Relaxed structures: Fm-3m NaCl(100) on Pnma Sb2S3(100)

3 cells of NaCl(100) on 1 of Sb2S3(100), with [011] along [010]; the film is strained by −2.2% and −4.7% in the plane and +1.5% along its normal. The learned potential PET-MAD placed the film on the substrate, for up to three pairs of terminations. DFT then relaxed up to 6 Å on each side of the interface, with the rest of the substrate held and the rest of the film rigid, and the same atoms of each slab alone.

The interface (21 Cl, 21 Na, 24 S and 16 Sb atoms), relaxed in r2SCAN+rVV10:
82
Lattice="3.8389 0 0 0 11.2201 0 0 0 56" pbc="T T F"
S 0.951 2.081 7.245
Sb 2.872 0.428 7.934
S 2.871 4.945 7.985
S 0.956 9.772 9.061
Sb 0.952 3.829 9.172
Sb 2.875 7.598 9.922
S 2.874 1.307 10.205
S 0.954 6.249 10.956
Sb 0.949 10.801 11.297
S 2.873 9.023 11.973
S 0.96 3.47 12.975
Sb 2.879 5.224 13.627
S 2.879 0.681 13.899
S 0.96 6.979 14.748
Sb 0.96 1.948 14.992
Sb 2.879 9.272 15.648
S 2.879 4.241 15.893
S 0.96 10.539 16.742
Sb 0.96 5.997 17.013
S 2.879 7.751 17.666
S 0.96 2.14 18.697
Sb 2.879 0.387 19.349
S 2.879 4.929 19.621
S 0.96 9.851 20.469
Sb 0.96 3.662 20.714
Sb 2.879 7.558 21.37
S 2.879 1.369 21.615
S 0.96 6.291 22.463
Sb 0.96 10.834 22.735
S 2.879 9.08 23.387
S 0.953 3.386 24.381
Sb 2.874 5.185 25.033
S 2.873 0.636 25.399
S 0.952 6.917 26.112
Sb 0.954 1.991 26.45
Sb 2.871 9.466 27.075
S 2.873 4.151 27.269
S 0.952 10.561 28.291
Sb 0.95 6.046 28.401
S 2.87 7.708 29.034
Cl 0.916 2.071 31.599
Na 2.835 0.176 31.75
Cl 0.917 5.792 31.786
Na 2.836 3.904 31.865
Na 2.836 7.72 31.914
Cl 0.916 9.556 31.905
Cl 2.833 0.215 34.618
Na 0.914 2.053 34.562
Cl 2.833 3.926 34.616
Na 0.914 5.805 34.636
Na 0.914 9.558 34.639
Cl 2.833 7.664 34.673
Na 2.833 0.195 37.451
Cl 0.913 2.065 37.451
Na 2.833 3.935 37.451
Cl 0.913 5.805 37.451
Na 2.833 7.676 37.451
Cl 0.913 9.546 37.451
Cl 2.833 0.195 40.269
Na 0.913 2.065 40.269
Cl 2.833 3.935 40.269
Na 0.913 5.805 40.269
Cl 2.833 7.676 40.269
Na 0.913 9.546 40.269
Na 2.833 0.195 43.086
Cl 0.913 2.065 43.086
Na 2.833 3.935 43.086
Cl 0.913 5.805 43.086
Na 2.833 7.676 43.086
Cl 0.913 9.546 43.086
Cl 2.838 0.197 45.889
Na 0.918 2.068 45.925
Cl 2.838 3.937 45.889
Na 0.918 5.808 45.925
Cl 2.838 7.677 45.889
Na 0.918 9.548 45.925
Na 2.836 0.196 48.653
Na 2.836 3.936 48.653
Na 2.836 7.676 48.653
Cl 0.917 2.065 48.776
Cl 0.917 5.805 48.776
Cl 0.917 9.545 48.776

The strained slab of Fm-3m NaCl(100) alone (21 Cl and 21 Na atoms), relaxed in r2SCAN+rVV10:
42
Lattice="3.8389 0 0 0 11.2201 0 0 0 30.24" pbc="T T F"
Cl 0.911 2.062 6.617
Cl 0.911 5.8 6.621
Cl 0.911 9.541 6.614
Na 2.83 0.194 6.733
Na 2.83 3.933 6.74
Na 2.83 7.67 6.745
Cl 2.829 0.191 9.496
Na 0.909 2.061 9.456
Cl 2.829 3.931 9.499
Na 0.909 5.802 9.458
Cl 2.829 7.672 9.501
Na 0.909 9.543 9.457
Na 2.828 0.194 12.301
Cl 0.909 2.063 12.301
Na 2.828 3.933 12.301
Cl 0.909 5.803 12.301
Na 2.828 7.674 12.301
Cl 0.909 9.544 12.301
Cl 2.828 0.194 15.118
Na 0.909 2.063 15.118
Cl 2.828 3.933 15.118
Na 0.909 5.803 15.118
Cl 2.828 7.674 15.118
Na 0.909 9.544 15.118
Na 2.828 0.194 17.936
Cl 0.909 2.063 17.936
Na 2.828 3.933 17.936
Cl 0.909 5.803 17.936
Na 2.828 7.674 17.936
Cl 0.909 9.544 17.936
Cl 2.833 0.195 20.739
Cl 2.833 3.935 20.739
Cl 2.833 7.675 20.739
Na 0.914 2.066 20.775
Na 0.914 5.806 20.775
Na 0.914 9.546 20.775
Na 2.832 0.194 23.502
Na 2.832 3.934 23.502
Na 2.832 7.674 23.502
Cl 0.913 2.063 23.626
Cl 0.913 5.803 23.626
Cl 0.913 9.543 23.626
